Relaxed structures from a DFT study of one Ni atom on free-standing monolayer 1H-WSe2 with a vacancy of one W and three of its Se neighbours (cut from the upper face)

They can include metastable forms and reference structures, such as a clean host or a free molecule. Learned potentials proposed many of the starting structures, and made any amorphous part.

A slab (NiSe51W26), relaxed in r2SCAN+rVV10:
78
Lattice="14.8463 8.5715 0 -14.8463 8.5715 0 0 0 17" pbc="T T F"
Se -1.611 16.137 6.714
Se -3.279 1.895 6.805
Se -1.646 4.757 6.833
Se 9.873 7.619 6.793
Se -3.296 13.285 6.805
Se 1.682 4.741 6.866
Se 4.936 4.747 6.909
Se -4.954 4.752 6.92
Se -9.989 7.616 6.95
Se -6.629 7.608 6.933
Se -3.309 7.612 6.903
Se 0.009 7.618 6.902
Se 3.308 7.629 6.91
Se 6.593 7.634 6.894
Se -11.566 10.389 6.914
Se -8.271 10.46 6.917
Se -4.958 10.456 6.9
Se -1.637 10.48 6.888
Se 1.659 10.496 6.909
Se 4.945 10.51 6.928
Se 8.259 10.503 6.909
Se -6.619 13.316 6.873
Se 0.057 13.383 6.887
Se 3.264 13.421 6.935
Se -8.278 4.785 6.957
Se 0.101 1.536 7.289
Ni 0.023 16.511 8.243
W -1.617 2.856 8.431
W 11.588 8.495 8.367
W -1.716 14.34 8.42
W -4.886 2.821 8.549
W 1.685 2.902 8.54
W 0.011 5.671 8.537
W 8.283 8.567 8.537
W -3.294 11.438 8.542
W -4.919 14.29 8.485
W 4.93 2.848 8.581
W -9.948 5.742 8.623
W -6.596 5.708 8.602
W -3.274 5.694 8.561
W 3.29 5.717 8.576
W 6.601 5.72 8.551
W -8.285 8.567 8.595
W -4.955 8.563 8.578
W -1.654 8.573 8.556
W 1.657 8.583 8.57
W 4.957 8.585 8.576
W -6.602 11.424 8.56
W 6.607 11.434 8.595
W -0.004 11.451 8.554
W 3.283 11.468 8.588
W 1.643 14.384 8.614
W -11.612 8.558 8.651
Se 10.018 7.612 10.139
Se -13.501 7.8 10.089
Se 11.759 10.308 10.128
Se -4.905 4.718 10.231
Se -1.61 4.669 10.188
Se 1.623 4.754 10.243
Se 4.957 4.769 10.23
Se 8.285 4.786 10.189
Se -3.288 7.601 10.228
Se -0.004 7.594 10.204
Se 3.303 7.628 10.238
Se 6.637 7.626 10.218
Se -8.255 10.491 10.242
Se -4.938 10.492 10.223
Se -1.65 10.49 10.217
Se 1.628 10.499 10.234
Se 4.944 10.489 10.248
Se 8.308 10.458 10.222
Se -3.271 13.411 10.166
Se -0.086 13.431 10.177
Se 3.218 1.929 10.259
Se -8.256 4.766 10.267
Se -6.605 7.622 10.255
Se -9.954 7.659 10.286
Se 3.224 13.368 10.28

A slab (NiSe51W26, net moment 2 μB), relaxed in r2SCAN+rVV10:
78
Lattice="14.8463 8.5715 0 -14.8463 8.5715 0 0 0 17" pbc="T T F"
Se -1.662 4.864 6.722
Se 9.802 7.579 6.722
Se -3.281 1.895 6.78
Se 1.674 4.779 6.812
Se -3.302 13.304 6.813
Se -4.963 4.728 6.915
Se 4.921 4.736 6.886
Se -9.967 7.592 6.935
Se -6.626 7.593 6.933
Se -3.326 7.639 6.889
Se 3.3 7.645 6.894
Se 6.567 7.632 6.889
Se 0.008 7.676 6.866
Se -11.587 10.381 6.896
Se -8.285 10.443 6.906
Se -4.97 10.462 6.894
Se -1.641 10.513 6.886
Se 1.66 10.525 6.906
Se 4.957 10.513 6.933
Se 8.27 10.506 6.915
Se -6.644 13.298 6.866
Se 0.063 13.415 6.896
Se 3.287 13.407 6.935
Se 0.046 1.759 6.964
Se -8.266 4.772 6.971
Se -1.5 16.223 6.965
W -1.553 3.001 8.343
W 11.471 8.416 8.343
W -4.843 2.796 8.531
W 1.597 2.92 8.456
W -3.275 5.696 8.525
W -0.008 5.714 8.476
W 3.273 5.716 8.543
W 6.573 5.71 8.536
W 9.894 5.721 8.476
W -1.658 8.595 8.536
W 8.275 8.559 8.525
W -3.314 11.45 8.543
W -1.728 14.299 8.457
W 4.908 2.837 8.558
W -9.936 5.737 8.629
W -6.583 5.697 8.61
W -11.606 8.538 8.612
W -8.282 8.556 8.589
W -4.966 8.57 8.573
W 1.652 8.603 8.554
W 4.941 8.587 8.573
W -6.624 11.411 8.554
W 6.621 11.424 8.61
W -0.003 11.474 8.558
W 3.296 11.466 8.589
W 1.647 14.353 8.612
Ni -0.938 0.541 8.707
Se -13.745 7.935 9.625
Se -2.768 1.598 10.089
Se 3.147 1.931 10.201
Se -4.868 4.69 10.218
Se -1.596 4.717 10.154
Se 1.579 4.748 10.181
Se 4.924 4.755 10.209
Se 8.251 4.775 10.177
Se -3.288 7.603 10.204
Se -0.01 7.61 10.177
Se 3.282 7.616 10.222
Se 6.617 7.617 10.204
Se 9.963 7.595 10.154
Se 8.35 10.442 10.218
Se -8.284 10.482 10.232
Se -4.955 10.493 10.222
Se -1.656 10.501 10.209
Se 1.627 10.504 10.232
Se -3.323 13.402 10.181
Se -0.098 13.452 10.201
Se -8.245 4.76 10.277
Se -6.602 7.616 10.257
Se -9.971 7.668 10.278
Se 4.949 10.481 10.257
Se 3.22 13.373 10.278

A slab (NiSe51W26), relaxed in r2SCAN+rVV10:
78
Lattice="14.8463 8.5715 0 -14.8463 8.5715 0 0 0 17" pbc="T T F"
Se 0.064 1.892 6.711
Se -1.663 4.784 6.794
Se 1.69 4.783 6.806
Se 9.899 7.617 6.833
Se 11.567 10.462 6.809
Se -4.968 4.738 6.912
Se 4.949 4.748 6.89
Se -9.994 7.606 6.938
Se -6.632 7.604 6.931
Se -3.317 7.615 6.897
Se 0.003 7.647 6.874
Se 3.31 7.637 6.902
Se 6.596 7.631 6.906
Se -11.566 10.403 6.891
Se -8.264 10.457 6.911
Se -4.957 10.462 6.913
Se -1.646 10.495 6.911
Se 1.65 10.506 6.918
Se 4.941 10.509 6.936
Se 8.252 10.485 6.923
Se -6.597 13.324 6.904
Se -3.269 13.315 6.866
Se 0.063 13.396 6.918
Se 6.561 13.348 6.961
Se 3.254 13.416 6.952
Se -1.285 16.287 7.28
Ni -14.293 8.863 8.244
W -1.555 2.862 8.368
W 1.56 2.888 8.421
W 11.56 8.536 8.433
W -3.279 5.684 8.539
W 0.01 5.689 8.485
W 3.29 5.704 8.543
W -1.679 14.235 8.539
W -4.909 14.297 8.539
W 4.924 2.849 8.557
W -9.949 5.744 8.626
W -6.6 5.703 8.598
W 6.592 5.717 8.558
W -11.64 8.528 8.617
W -8.293 8.565 8.591
W -4.959 8.557 8.578
W -1.656 8.567 8.552
W 1.649 8.578 8.562
W 4.95 8.581 8.581
W 8.276 8.56 8.563
W -6.608 11.416 8.572
W -3.309 11.435 8.578
W 6.603 11.429 8.605
W 9.96 11.391 8.551
W -0.004 11.45 8.582
W 3.281 11.464 8.597
W 1.628 14.353 8.654
Se -3.043 1.803 10.126
Se -1.581 4.661 10.142
Se 1.337 16.365 10.094
Se 3.165 1.932 10.178
Se -4.903 4.717 10.224
Se 1.591 4.698 10.168
Se 4.933 4.755 10.219
Se 8.264 4.777 10.207
Se -3.287 7.581 10.22
Se -0.005 7.576 10.19
Se 3.288 7.602 10.225
Se 6.617 7.618 10.23
Se 9.995 7.629 10.192
Se -8.282 10.483 10.236
Se -4.957 10.468 10.24
Se -1.654 10.466 10.232
Se 1.63 10.477 10.244
Se 8.307 10.459 10.234
Se -3.31 13.36 10.245
Se -8.258 4.766 10.269
Se -6.614 7.616 10.251
Se -9.969 7.668 10.283
Se 4.94 10.481 10.258
Se -0.067 13.396 10.258
Se 3.233 13.363 10.289

A slab (NiSe51W26, net moment 2 μB), relaxed in r2SCAN+rVV10:
78
Lattice="14.8463 8.5715 0 -14.8463 8.5715 0 0 0 17" pbc="T T F"
Se 0.015 1.962 6.698
Se -1.692 16.148 6.698
Se -3.324 1.919 6.784
Se -1.671 4.835 6.814
Se 1.683 4.804 6.842
Se 9.824 7.601 6.814
Se -3.319 13.283 6.842
Se 3.312 1.921 6.852
Se 4.956 4.744 6.949
Se -4.949 4.755 6.941
Se -9.86 7.62 6.893
Se 0.011 7.658 6.934
Se -1.63 10.479 6.949
Se 8.254 10.48 6.941
Se -6.626 13.304 6.934
Se -0.008 13.314 6.852
Se 3.317 13.3 6.893
Se -8.236 4.755 6.973
Se -6.58 7.611 6.97
Se -3.301 7.636 6.954
Se 3.308 7.628 6.961
Se 6.583 7.612 6.954
Se -8.253 10.462 6.971
Se -4.952 10.464 6.961
Se 1.659 10.487 6.971
Se 4.965 10.464 6.97
Se -13.506 7.798 7.536
Ni -0.61 0.352 8.184
W -1.559 2.876 8.36
W 1.575 2.873 8.41
W 11.576 8.483 8.359
W -1.7 14.342 8.41
W 0.002 5.691 8.529
W -11.468 8.597 8.507
W 1.667 14.205 8.507
W -4.927 14.295 8.529
W -4.887 2.821 8.563
W 4.905 2.835 8.602
W -9.931 5.733 8.596
W -6.572 5.706 8.629
W -3.277 5.695 8.582
W 3.287 5.694 8.595
W 6.597 5.705 8.614
W -8.247 8.545 8.631
W -4.939 8.57 8.638
W -1.642 8.577 8.614
W 1.656 8.575 8.623
W 4.955 8.563 8.638
W 8.276 8.562 8.582
W -6.599 11.421 8.623
W -3.288 11.449 8.595
W 3.323 11.441 8.631
W 6.619 11.41 8.629
W -0.003 11.477 8.602
Se -3.026 1.747 10.085
Se 3.082 1.841 10.195
Se -1.585 4.636 10.166
Se 1.585 4.665 10.192
Se 10.04 7.626 10.166
Se -3.247 13.438 10.192
Se -0.053 13.554 10.195
Se -4.891 4.704 10.261
Se 4.928 4.734 10.27
Se -8.258 4.768 10.266
Se -9.957 7.624 10.271
Se -6.588 7.608 10.302
Se -3.273 7.587 10.277
Se 0.002 7.572 10.251
Se 3.29 7.588 10.287
Se 6.639 7.612 10.277
Se -8.281 10.469 10.279
Se -4.927 10.499 10.287
Se -1.636 10.508 10.27
Se 1.64 10.508 10.279
Se 4.964 10.473 10.302
Se 8.327 10.455 10.261
Se -6.557 13.355 10.251
Se 3.266 13.382 10.271

A slab (NiSe51W26, net moment 2 μB), relaxed in r2SCAN+rVV10:
78
Lattice="14.8463 8.5715 0 -14.8463 8.5715 0 0 0 17" pbc="T T F"
Se 0.033 1.95 6.705
Se -3.274 1.897 6.798
Se -1.673 4.84 6.774
Se 1.694 4.79 6.81
Se 9.912 7.608 6.824
Se -4.96 4.74 6.916
Se 4.956 4.736 6.888
Se -9.956 7.578 6.926
Se -6.615 7.599 6.937
Se -3.313 7.631 6.903
Se 3.326 7.633 6.906
Se 6.614 7.621 6.912
Se 0.016 7.657 6.877
Se -11.579 10.368 6.88
Se -8.263 10.449 6.913
Se -4.947 10.465 6.915
Se -1.632 10.491 6.915
Se 1.671 10.493 6.927
Se 4.966 10.49 6.944
Se 8.271 10.481 6.931
Se -6.591 13.314 6.896
Se -3.256 13.312 6.86
Se 0.076 13.369 6.916
Se 6.582 13.332 6.971
Se 3.287 13.377 6.952
Se -1.307 16.269 7.151
W -1.555 2.91 8.347
W 1.556 2.865 8.404
W 11.607 8.494 8.411
Ni -0.215 0.676 8.546
W -3.284 5.698 8.542
W 0.007 5.699 8.484
W 3.303 5.698 8.542
W -4.901 14.291 8.529
W -1.663 14.26 8.518
W -4.866 2.819 8.554
W 4.911 2.836 8.551
W -6.585 5.697 8.607
W 6.602 5.701 8.556
W -11.592 8.522 8.602
W -8.282 8.552 8.588
W -4.953 8.566 8.586
W -1.645 8.569 8.559
W 1.665 8.57 8.57
W 4.967 8.567 8.589
W 8.303 8.554 8.563
W -6.602 11.413 8.571
W -3.294 11.437 8.576
W 0.012 11.438 8.588
W 3.309 11.44 8.606
W 6.623 11.414 8.617
W 1.648 14.294 8.641
W 4.915 14.3 8.631
Se 1.203 16.439 9.775
Se -3.006 1.768 10.105
Se -1.583 4.675 10.14
Se 3.14 1.91 10.177
Se -4.889 4.714 10.235
Se 1.593 4.684 10.152
Se 4.938 4.738 10.217
Se -3.282 7.592 10.227
Se 0.006 7.575 10.198
Se 3.302 7.586 10.233
Se 6.643 7.602 10.23
Se 10.034 7.616 10.18
Se 8.337 10.448 10.24
Se -8.285 10.479 10.229
Se -4.948 10.479 10.243
Se -1.644 10.467 10.238
Se -6.569 13.343 10.204
Se -3.29 13.378 10.23
Se -6.606 7.615 10.258
Se -9.964 7.661 10.279
Se 1.648 10.467 10.252
Se 4.964 10.461 10.271
Se 3.248 13.346 10.295
Se 6.605 13.328 10.278
Se -0.066 13.388 10.251
